Relaxed point defects in CuGeAsS (Cc)

Each is one defect in a periodic cell, named by the atoms that it adds and removes. Nearby atoms may have rearranged, and its site needn't be the most stable one. Unless it was free, the lattice is the bulk crystal's, which may come from another functional.

Cu in place of one As atom (As11Cu13Ge12S12, charge -3, atomic moments summing to 0.6 μB), loosely relaxed in r2SCAN:
48
Lattice="3.8545 -7.7124 5.4029 -3.8545 -7.7124 -5.4029 7.7112 -3.8562 -5.421" pbc="T T T"
As 3.865 -12.359 -9.36
Ge 5.874 -12.637 -7.989
Cu 5.636 -8.824 -8.044
Ge 1.619 -9.242 -7.651
As 6.041 -14.62 -6.686
S 5.908 -10.687 -6.706
As 5.703 -6.807 -6.737
Cu 1.726 -11.197 -6.294
Cu -0.252 -10.114 -5.621
Ge 3.86 -10.75 -5.494
Cu 4.068 -14.405 -5.409
Ge -0.046 -6.568 -5.424
Cu 3.754 -6.549 -5.436
Cu 7.666 -18.119 -5.314
Ge 7.663 -6.645 -5.333
As 0.287 -12.211 -4.394
As 4.03 -8.623 -4.262
As 7.79 -12.565 -4.174
S 7.892 -8.641 -4.098
S 0.027 -8.501 -4.097
S 3.941 -4.722 -4.092
As 3.855 -16.284 -3.975
S 4.152 -12.599 -3.981
S 7.38 -16.582 -3.576
Cu 2.06 -8.598 -2.966
Ge 2.16 -12.461 -2.804
Ge 5.911 -8.825 -2.768
Cu 5.749 -5.111 -2.791
Ge 1.903 -4.772 -2.758
Cu 6.032 -12.786 -2.613
S 2.207 -10.468 -1.693
S 9.758 -10.555 -1.459
S 1.786 -2.825 -1.452
As 1.812 -14.421 -1.373
As 5.876 -10.789 -1.353
As 1.963 -6.795 -1.449
S 6.008 -6.846 -1.403
S 5.706 -14.624 -1.266
Cu 3.904 -10.449 -0.09
Ge 4.003 -6.628 -0.146
Ge 7.823 -10.471 -0.004
Cu 0.112 -6.688 0.015
Ge 0.454 -10.958 0.146
S 3.896 -8.538 1.237
As 3.677 -12.318 1.368
Cu 2.171 -4.767 2.523
Cu 5.712 -8.638 2.638
Ge 1.98 -8.688 2.669

Cu in place of one As atom (As11Cu13Ge12S12, charge -5, atomic moments summing to 0.7 μB), relaxed in r2SCAN:
48
Lattice="3.8545 -7.7124 5.4029 -3.8545 -7.7124 -5.4029 7.7112 -3.8562 -5.421" pbc="T T T"
As 3.549 -12.111 -8.945
Ge 5.815 -12.443 -7.946
Cu 5.649 -8.765 -7.924
Ge 1.563 -9.047 -7.762
Cu 2.358 -11.134 -7.083
As 6.035 -14.506 -6.698
As 5.965 -6.729 -6.627
S 5.931 -10.541 -6.486
Cu 0.326 -10.399 -5.9
Cu 3.847 -6.706 -5.59
Cu 4.013 -14.326 -5.517
Ge 3.859 -10.627 -5.424
Ge -0.031 -6.699 -5.425
Cu 7.673 -18.118 -5.189
As 0.155 -12.282 -4.321
S 0.109 -8.701 -4.328
S 3.727 -4.903 -4.21
As 3.825 -16.222 -4.12
As 7.781 -12.496 -4.101
As 3.958 -8.572 -4.139
S 4.023 -12.608 -4
S 7.83 -8.52 -3.958
S 7.437 -16.415 -3.567
Cu 1.919 -8.635 -2.931
Cu 5.413 -5.429 -2.899
Ge 2.047 -12.541 -2.77
Ge 1.879 -4.865 -2.784
Cu 5.92 -12.712 -2.683
Ge 9.674 -12.548 -2.654
Ge 5.886 -8.867 -2.746
S 2.204 -10.529 -1.709
S 2.163 -2.964 -1.688
S 9.81 -10.502 -1.464
S 5.703 -14.584 -1.357
S 5.885 -6.928 -1.367
As 1.858 -6.838 -1.388
As 1.769 -14.521 -1.312
As 5.83 -10.794 -1.306
Ge 3.889 -6.696 -0.078
Cu 3.841 -10.544 -0.034
Ge 7.852 -10.52 -0.014
Ge 0.402 -10.859 0.173
Cu 0.145 -6.565 0.205
Ge 0.248 -2.496 0.285
S 3.845 -8.615 1.279
As 3.632 -12.445 1.39
Cu 5.733 -8.672 2.584
Cu 2.157 -4.73 2.591

Cu in place of one Ge atom (As12Cu13Ge11S12, charge -3), relaxed in r2SCAN:
48
Lattice="3.8545 -7.7124 5.4029 -3.8545 -7.7124 -5.4029 7.7112 -3.8562 -5.421" pbc="T T T"
As 3.864 -12.41 -9.43
As 1.949 -10.577 -6.914
S 5.852 -10.646 -6.764
As 5.777 -14.571 -6.7
As 5.796 -6.863 -6.727
Cu 0.076 -10.55 -5.474
Ge 3.797 -10.593 -5.483
Ge 0.156 -6.689 -5.454
Cu 3.792 -14.404 -5.4
Cu 3.87 -6.582 -5.397
S 7.814 -16.342 -4.073
As 7.698 -12.452 -4.06
As 0.002 -12.436 -4.051
S 0.086 -8.66 -4.113
As 3.876 -8.59 -4.121
S 3.954 -4.753 -4.057
As 4.011 -16.271 -3.973
S 3.931 -12.544 -4.036
S 7.786 -8.632 -4.041
Cu 5.996 -16.304 -2.724
Cu 5.794 -12.666 -2.669
Ge 2.014 -12.628 -2.71
Cu 1.963 -8.757 -2.75
Ge 5.818 -8.76 -2.711
Ge -1.829 -8.738 -2.673
Cu -1.9 -4.926 -2.686
Ge 2.02 -4.852 -2.74
Cu 5.813 -4.911 -2.658
S 9.69 -10.667 -1.361
S 1.998 -10.642 -1.425
As 1.919 -6.841 -1.361
S 5.818 -6.802 -1.404
S 2.025 -2.911 -1.426
As 1.956 -14.602 -1.341
S 5.877 -14.488 -1.32
As 5.793 -10.721 -1.349
Cu 0.03 -14.344 -0.001
Cu 3.855 -10.514 -0.026
Ge 3.904 -6.713 0.001
Cu 0.019 -6.638 0.023
Ge 0.101 -2.826 0.022
Ge 0.098 -10.64 0.058
Ge 7.727 -10.441 0.059
S 3.905 -8.655 1.331
As 3.855 -12.438 1.353
Cu 5.841 -8.767 2.599
Ge 1.969 -8.735 2.731
Cu 1.967 -4.926 2.743

Cu in place of one Ge atom (As12Cu13Ge11S12, charge -2, atomic moments summing to 0.7 μB), relaxed in r2SCAN:
48
Lattice="3.8545 -7.7124 5.4029 -3.8545 -7.7124 -5.4029 7.7112 -3.8562 -5.421" pbc="T T T"
As 3.877 -12.411 -9.452
As 1.914 -10.576 -6.911
S 5.843 -10.651 -6.765
As 5.776 -14.58 -6.7
As 5.796 -6.87 -6.736
Ge 3.811 -10.561 -5.469
Cu 0.079 -10.526 -5.454
Cu 3.81 -14.391 -5.382
Ge 0.144 -6.694 -5.444
Cu 3.892 -6.576 -5.385
S 7.818 -16.35 -4.076
As 7.707 -12.454 -4.071
As 0.003 -12.428 -4.055
S 0.076 -8.655 -4.083
As 3.87 -8.564 -4.094
S 3.952 -4.737 -4.051
As 3.982 -16.295 -3.967
S 3.925 -12.512 -4.05
S 7.792 -8.641 -4.049
Cu 5.971 -16.275 -2.742
Cu 5.807 -12.686 -2.683
Ge 2.007 -12.62 -2.707
Cu 1.955 -8.77 -2.735
Ge 5.832 -8.756 -2.717
Ge -1.841 -8.743 -2.671
Cu -1.9 -4.934 -2.687
Ge 2.007 -4.854 -2.732
Cu 5.822 -4.912 -2.683
As 1.963 -14.609 -1.356
As 5.789 -10.733 -1.359
S 9.704 -10.671 -1.371
S 1.991 -10.648 -1.407
As 1.923 -6.846 -1.36
S 5.84 -6.789 -1.39
S 2.012 -2.917 -1.401
S 5.894 -14.497 -1.301
Cu 0.044 -14.339 -0.014
Cu 3.862 -10.513 -0.025
Ge 7.739 -10.462 0.033
Ge 3.907 -6.707 -0.001
Cu 0.018 -6.64 0.013
Ge 0.089 -2.836 0.018
Ge 0.093 -10.642 0.052
As 3.85 -12.434 1.35
S 3.906 -8.651 1.325
Cu 5.825 -8.795 2.607
Ge 1.975 -8.741 2.723
Cu 1.969 -4.926 2.74

Ge in place of one S atom (As12Cu12Ge13S11, charge -2), loosely relaxed in r2SCAN:
48
Lattice="3.8545 -7.7124 5.4029 -3.8545 -7.7124 -5.4029 7.7112 -3.8562 -5.421" pbc="T T T"
As 3.887 -12.434 -9.453
As 1.892 -10.651 -6.763
As 5.834 -14.574 -6.722
S 5.881 -10.691 -6.695
As 5.808 -6.896 -6.735
Cu 3.857 -6.597 -5.457
Cu 3.881 -14.356 -5.419
Cu -0.016 -10.471 -5.398
Ge 3.886 -10.545 -5.422
Ge 0.074 -6.65 -5.41
Ge 8.03 -16.558 -4.084
S 3.906 -12.482 -4.068
As 7.699 -12.43 -4.128
S 0.06 -8.596 -4.074
As 3.868 -8.54 -4.088
S 4.007 -4.769 -4.095
As 3.876 -16.278 -4.03
As -0.013 -12.405 -4.042
S 7.787 -8.643 -4.003
Ge 5.997 -16.435 -2.813
Cu 5.804 -12.63 -2.726
Ge 1.984 -12.544 -2.691
Ge -1.855 -8.746 -2.659
Cu 1.945 -8.713 -2.748
Ge 5.832 -8.734 -2.695
Cu 5.837 -4.892 -2.677
Ge 2.058 -4.825 -2.749
Cu -1.765 -4.992 -2.55
As 1.954 -14.565 -1.384
S 9.705 -10.716 -1.434
S 1.982 -10.577 -1.431
As 1.936 -6.804 -1.361
S 5.852 -6.775 -1.379
S 1.985 -2.903 -1.376
S 5.815 -14.469 -1.345
As 5.787 -10.711 -1.339
Cu -0.025 -14.488 -0.116
Cu 3.832 -10.492 -0.04
Ge 7.801 -10.523 -0.011
Ge 3.917 -6.68 0.005
Cu 0.063 -6.585 0.033
Ge 0.095 -10.661 0.089
Ge 0.075 -2.847 0.067
S 3.893 -8.632 1.322
As 3.859 -12.383 1.38
Cu 5.771 -8.796 2.646
Ge 1.927 -8.791 2.681
Cu 1.966 -4.935 2.747

Ge in place of one S atom (As12Cu12Ge13S11, charge -1, atomic moments summing to 0.6 μB), loosely relaxed in r2SCAN:
48
Lattice="3.8545 -7.7124 5.4029 -3.8545 -7.7124 -5.4029 7.7112 -3.8562 -5.421" pbc="T T T"
As 3.862 -12.43 -9.445
As 5.778 -6.889 -6.765
As 5.813 -14.562 -6.742
As 1.873 -10.669 -6.746
S 5.875 -10.712 -6.677
Cu 3.879 -14.352 -5.408
Cu -0.034 -10.472 -5.386
Ge 3.874 -10.539 -5.416
Ge 0.095 -6.666 -5.41
Cu 3.855 -6.588 -5.448
Ge 8.056 -16.532 -4.051
S 3.908 -12.473 -4.07
As 7.698 -12.456 -4.126
S 0.062 -8.601 -4.069
As 3.869 -8.532 -4.087
S 3.985 -4.765 -4.083
As 3.862 -16.272 -4.023
As -0.022 -12.411 -4.042
S 7.789 -8.634 -4.018
Ge 5.963 -16.444 -2.784
Cu 5.807 -12.629 -2.729
Ge 1.986 -12.525 -2.715
Cu 9.668 -8.79 -2.673
Ge -1.856 -8.736 -2.675
Cu 1.948 -8.711 -2.749
Ge 5.835 -8.725 -2.699
Cu 5.824 -4.904 -2.674
Ge 2.049 -4.839 -2.724
Cu -1.709 -5.018 -2.549
As 1.981 -14.538 -1.396
S 5.833 -14.478 -1.373
As 5.791 -10.714 -1.354
S 9.694 -10.689 -1.407
S 1.999 -10.574 -1.435
S 5.854 -6.778 -1.369
S 1.973 -2.905 -1.363
As 1.929 -6.821 -1.345
Cu 0.022 -14.515 -0.134
Ge 0.097 -10.668 0.027
Cu 3.852 -10.476 -0.044
Ge 7.778 -10.525 0.002
Ge 3.919 -6.682 0.004
Ge 0.052 -2.852 0.037
Cu 0.059 -6.595 0.051
S 3.904 -8.633 1.329
As 3.896 -12.38 1.358
Ge 1.946 -8.774 2.668
Cu 5.77 -8.793 2.668

Ge in place of one Cu atom (As12Cu11Ge13S12, charge +3), loosely relaxed in r2SCAN:
48
Lattice="3.8545 -7.7124 5.4029 -3.8545 -7.7124 -5.4029 7.7112 -3.8562 -5.421" pbc="T T T"
As 3.845 -12.519 -9.386
As 5.801 -14.567 -6.753
S 5.859 -10.631 -6.756
As 5.745 -6.888 -6.778
As 1.929 -10.762 -6.69
Cu 3.883 -14.315 -5.418
Cu -0.009 -10.453 -5.408
Ge 3.932 -10.537 -5.369
Cu 3.855 -6.601 -5.417
Ge 0.141 -6.68 -5.33
S 7.799 -16.361 -4.078
As -0.024 -12.403 -4.081
As 7.724 -12.415 -4.067
S 0.096 -8.634 -4.058
As 3.881 -8.528 -4.057
As 3.866 -16.241 -4.049
S 3.951 -12.495 -4.044
S 7.803 -8.625 -4.047
S 3.909 -4.781 -4.049
Ge 1.986 -12.49 -2.784
Cu 5.828 -12.675 -2.718
Cu 1.97 -8.776 -2.719
Ge 5.865 -8.725 -2.7
Cu -1.907 -4.964 -2.719
Ge 1.976 -4.9 -2.687
Cu 5.74 -4.931 -2.688
Ge 5.767 -16.499 -2.612
Ge -1.773 -8.698 -2.648
As 2.077 -14.582 -1.471
S 5.855 -14.513 -1.38
As 5.841 -10.734 -1.382
S 2.06 -10.626 -1.41
S 9.737 -10.65 -1.378
S 5.88 -6.792 -1.371
S 2.001 -2.943 -1.368
As 1.927 -6.878 -1.333
Ge 0.129 -10.505 -0.064
Ge 0.065 -2.922 -0.065
Ge 0.133 -14.418 -0.021
Cu 3.92 -10.475 -0.047
Ge 3.936 -6.685 -0.024
Cu 0.016 -6.61 0.011
Ge 7.726 -10.553 0.081
As 3.854 -12.372 1.349
S 3.957 -8.632 1.294
Ge 2.046 -8.797 2.638
Cu 5.776 -8.859 2.657
Cu 1.969 -4.932 2.729

Ge in place of one Cu atom (As12Cu11Ge13S12, charge +1), relaxed in r2SCAN:
48
Lattice="3.8545 -7.7124 5.4029 -3.8545 -7.7124 -5.4029 7.7112 -3.8562 -5.421" pbc="T T T"
As 3.92 -12.409 -9.462
As 5.762 -14.68 -6.753
As 1.946 -10.705 -6.759
S 5.875 -10.736 -6.721
As 5.812 -6.95 -6.736
Ge 7.684 -17.948 -5.421
Cu 3.855 -14.326 -5.43
Ge 3.917 -10.564 -5.385
Cu 0.027 -10.508 -5.408
Ge 0.095 -6.719 -5.356
Cu 3.875 -6.636 -5.43
As 3.912 -16.291 -4.112
S 3.926 -12.512 -4.05
As 0.004 -12.443 -4.064
As 7.683 -12.319 -4.126
S 0.111 -8.669 -4.057
As 3.868 -8.563 -4.058
S 7.815 -8.557 -4.067
S 3.948 -4.797 -4.081
S 7.881 -15.83 -3.633
Ge 5.85 -16.395 -2.66
Ge 1.991 -12.579 -2.721
Cu 5.82 -12.63 -2.718
Ge -1.795 -8.786 -2.668
Cu 1.97 -8.822 -2.692
Ge 5.87 -8.716 -2.722
Ge 2.02 -4.91 -2.714
Cu 5.829 -4.903 -2.739
Cu -1.745 -5.074 -2.603
S 9.601 -10.838 -1.551
As 2.031 -14.65 -1.426
S 1.976 -10.675 -1.359
As 5.784 -10.706 -1.368
S 5.859 -6.772 -1.405
S 2.035 -2.96 -1.386
S 5.825 -14.467 -1.345
As 1.935 -6.884 -1.349
Ge 7.77 -10.598 -0.018
Ge 0.012 -10.471 0.007
Cu 3.856 -10.501 -0.034
Ge 3.929 -6.715 -0.017
Cu 0.059 -6.512 0.002
Ge 0.108 -2.805 -0.038
As 3.879 -12.419 1.342
S 3.933 -8.657 1.307
Ge 1.941 -8.905 2.589
Cu 5.826 -8.882 2.611
Cu 1.969 -5.031 2.699

Ge in place of one Cu atom (As12Cu11Ge13S12, charge +2, atomic moments summing to 0.7 μB), relaxed in r2SCAN:
48
Lattice="3.8545 -7.7124 5.4029 -3.8545 -7.7124 -5.4029 7.7112 -3.8562 -5.421" pbc="T T T"
As 3.884 -12.487 -9.426
As 5.785 -14.612 -6.752
S 5.86 -10.671 -6.753
As 5.785 -6.893 -6.757
As 1.942 -10.727 -6.726
Cu 3.877 -14.318 -5.414
Cu 0.015 -10.48 -5.407
Ge 3.929 -10.538 -5.378
Cu 3.891 -6.619 -5.402
Ge 0.147 -6.695 -5.346
As 3.865 -16.26 -4.064
S 3.949 -12.49 -4.051
As -0.004 -12.422 -4.066
As 7.699 -12.371 -4.097
S 0.105 -8.652 -4.06
S 7.798 -8.602 -4.064
S 3.926 -4.782 -4.058
As 3.876 -8.544 -4.043
S 7.804 -16.142 -3.885
Ge 2.002 -12.535 -2.756
Cu 5.826 -12.655 -2.712
Cu 1.964 -8.802 -2.701
Ge -1.783 -8.738 -2.662
Ge 5.867 -8.721 -2.698
Cu -1.866 -4.984 -2.664
Ge 1.993 -4.912 -2.699
Cu 5.783 -4.914 -2.714
Ge 5.798 -16.437 -2.63
As 2.114 -14.629 -1.479
S 9.643 -10.733 -1.489
S 5.878 -14.485 -1.356
S 2.015 -10.657 -1.377
As 5.809 -10.722 -1.367
S 5.874 -6.776 -1.381
S 2.018 -2.963 -1.368
As 1.927 -6.884 -1.334
Ge 0.095 -14.297 -0.039
Ge 7.75 -10.567 0.034
Ge 0.069 -10.492 -0.019
Cu 3.889 -10.492 -0.036
Ge 3.935 -6.694 -0.022
Cu 0.018 -6.57 -0.001
Ge 0.087 -2.878 -0.049
S 3.931 -8.643 1.3
As 3.854 -12.397 1.355
Cu 5.768 -8.9 2.636
Ge 1.988 -8.829 2.614
Cu 1.959 -4.959 2.702

S in place of one As atom (As23Cu24Ge24S25, charge +1), relaxed in r2SCAN:
96
Lattice="-11.5665 0 5.427 0.0015 7.7124 -10.8178 0.0015 -7.7124 -10.8178" pbc="T T T"
Cu -1.886 -0.971 -18.839
S -5.66 0.916 -17.589
S -1.792 0.991 -17.565
Cu -3.717 1.045 -16.286
Ge -7.601 1.015 -16.2
S -7.604 -0.934 -14.875
As -3.832 -0.84 -14.882
S -3.763 2.914 -14.918
As -0.027 3.038 -14.855
As -11.554 -0.857 -14.833
Cu -1.897 -4.94 -13.511
Cu -5.734 -1.088 -13.505
Ge -9.549 -1.05 -13.519
Ge -1.869 -1.02 -13.501
Ge -5.699 2.825 -13.504
Cu -1.928 2.764 -13.507
As -1.915 -3.015 -12.151
S -5.681 -2.941 -12.169
S -9.577 0.919 -12.199
S -1.852 0.919 -12.174
As -1.927 4.701 -12.16
S -5.684 4.778 -12.177
As -9.619 -3.024 -12.143
As -5.781 0.839 -12.145
Cu -11.539 -2.792 -10.801
Ge -7.625 -2.84 -10.799
Cu -3.823 -2.78 -10.787
Ge -11.435 1.035 -10.756
Ge -3.787 1.024 -10.793
Cu -7.71 1.085 -10.817
Ge -7.625 4.872 -10.799
Cu -3.823 4.968 -10.79
S -7.619 -4.787 -9.47
S -11.509 -0.935 -9.495
S -3.77 -0.922 -9.46
As -7.705 -0.847 -9.459
S -7.64 2.927 -9.467
As -3.849 3.021 -9.453
As -11.547 -4.708 -9.434
As -3.869 -4.728 -9.445
S -3.738 6.811 -9.434
Ge -9.551 -4.874 -8.089
Cu -5.768 -4.937 -8.081
Ge -1.85 -4.799 -8.136
Cu -9.631 -1.078 -8.115
Cu -1.894 -1.083 -8.087
Ge -5.715 -1.01 -8.1
Ge -9.573 2.838 -8.082
Cu -5.766 2.775 -8.104
Ge -1.854 2.861 -8.105
Ge -5.704 6.691 -8.097
S -9.563 -2.922 -6.77
S -5.705 0.928 -6.771
S -1.85 4.814 -6.762
As -9.598 -6.866 -6.732
As -5.779 -3 -6.744
S -1.838 -2.936 -6.741
As -9.636 0.843 -6.736
As -1.919 0.866 -6.746
As -5.775 4.702 -6.743
S -9.574 4.789 -6.743
Cu -11.523 -6.658 -5.389
Ge -11.49 -2.831 -5.381
Cu -7.697 -2.774 -5.4
Ge -3.805 -2.826 -5.375
Ge -7.636 1.015 -5.391
Cu -11.547 1.071 -5.382
Cu -3.837 1.094 -5.405
Ge -11.511 4.865 -5.371
Cu -7.69 4.934 -5.395
Ge -3.782 4.869 -5.391
S -7.623 -0.932 -4.062
S -11.485 2.92 -4.054
S -3.767 2.93 -4.062
S -11.473 -4.819 -4.044
As -7.686 -4.703 -4.043
As -11.554 -0.853 -4.021
As -3.842 -0.831 -4.043
As -7.704 3.003 -4.039
Cu -9.594 -4.934 -2.691
Cu -5.756 -1.087 -2.69
Ge -9.553 -1.016 -2.682
Ge -1.845 -1.018 -2.698
Cu -9.617 2.758 -2.686
Ge -5.705 2.832 -2.692
S -1.827 0.922 -1.366
As -9.613 -3.008 -1.333
As -5.767 0.841 -1.331
S -9.546 0.92 -1.347
Cu -11.515 -2.752 0.028
Ge -11.485 1.028 0.018
Ge -3.763 1 0.004
Cu -7.679 1.074 0.021
S -11.474 -0.909 1.355
As -7.697 -0.856 1.374
Cu -9.611 -1.086 2.731

As in place of one S atom (As25Cu24Ge24S23, charge -1), relaxed in r2SCAN:
96
Lattice="-11.5665 0 5.427 0.0015 7.7124 -10.8178 0.0015 -7.7124 -10.8178" pbc="T T T"
Cu -1.897 -1.059 -18.913
S -5.692 0.934 -17.57
As -1.935 0.882 -17.574
Ge -7.635 1.023 -16.202
Cu -3.83 1.08 -16.201
As -11.556 -0.857 -14.855
S -7.627 -0.929 -14.878
As -3.858 -0.852 -14.854
S -3.726 2.929 -14.886
Cu -1.906 -4.92 -13.515
Cu -5.763 -1.086 -13.497
Ge -9.562 -1.019 -13.494
Ge -1.865 -1.023 -13.511
Ge -5.662 2.845 -13.525
Cu -1.872 2.784 -13.503
As -9.632 -3.02 -12.151
As -1.898 -2.991 -12.153
S -5.701 -2.936 -12.171
As -5.752 0.857 -12.157
S -1.841 0.928 -12.188
S -5.692 4.782 -12.182
S -9.516 0.882 -12.114
As -1.912 4.707 -12.145
Cu -0.013 -6.727 -10.91
Cu -11.542 -2.778 -10.792
Ge -7.638 -2.837 -10.803
Cu -3.822 -2.797 -10.806
Ge -11.506 1.018 -10.81
Ge -3.767 1.014 -10.801
Cu -7.636 1.082 -10.773
Ge -7.616 4.9 -10.786
Cu -3.831 4.944 -10.803
S -7.641 -4.782 -9.475
S -11.494 -0.92 -9.47
S -3.76 -0.939 -9.482
S -7.604 2.945 -9.464
As -11.539 3.003 -9.45
As -3.835 3.006 -9.452
S -3.767 6.791 -9.474
As -11.558 -4.707 -9.437
As -3.858 -4.712 -9.427
As -7.678 -0.855 -9.443
Ge -1.799 -4.857 -8.151
Ge -9.566 -4.856 -8.081
Cu -5.778 -4.944 -8.099
Cu -9.615 -1.066 -8.123
Cu -1.886 -1.079 -8.112
Ge -5.693 -1.035 -8.094
Ge -9.549 2.835 -8.099
Cu -5.741 2.775 -8.087
Ge -1.847 2.836 -8.097
Ge -5.693 6.706 -8.084
As -9.612 -6.874 -6.76
S -9.562 -2.906 -6.785
S -1.862 -2.923 -6.766
S -5.7 0.916 -6.769
S -9.556 4.771 -6.758
S -1.843 4.79 -6.777
As -5.77 -3.02 -6.734
As -9.625 0.846 -6.742
As -1.917 0.848 -6.744
As -5.766 4.709 -6.739
Cu -7.701 -2.783 -5.405
Ge -3.761 -2.844 -5.406
Ge -7.635 1.01 -5.386
Cu -11.537 1.083 -5.401
Cu -3.832 1.082 -5.399
Ge -11.488 4.861 -5.36
Cu -7.683 4.931 -5.392
Ge -3.778 4.881 -5.391
Ge -11.481 -2.891 -5.349
S -7.631 -0.936 -4.063
As -3.859 -0.862 -4.055
As -11.552 -0.849 -4.071
S -11.477 2.904 -4.051
S -3.779 2.93 -4.068
As -11.353 -4.908 -4.041
As -7.677 -4.701 -4.023
As -7.705 2.999 -4.037
Cu -5.765 -1.077 -2.689
Ge -9.586 -1.042 -2.7
Ge -1.873 -1.031 -2.706
Cu -9.613 2.748 -2.676
Ge -5.712 2.835 -2.686
Cu -9.509 -4.968 -2.584
S -9.557 0.894 -1.351
S -1.869 0.913 -1.406
As -9.612 -3.013 -1.305
As -5.775 0.85 -1.33
Cu -11.552 -2.777 0.014
Ge -11.491 1.02 0.027
Ge -3.784 1.037 0.02
Cu -7.69 1.078 0.014
S -11.491 -0.929 1.352
As -7.687 -0.839 1.388
Cu -9.617 -1.102 2.714
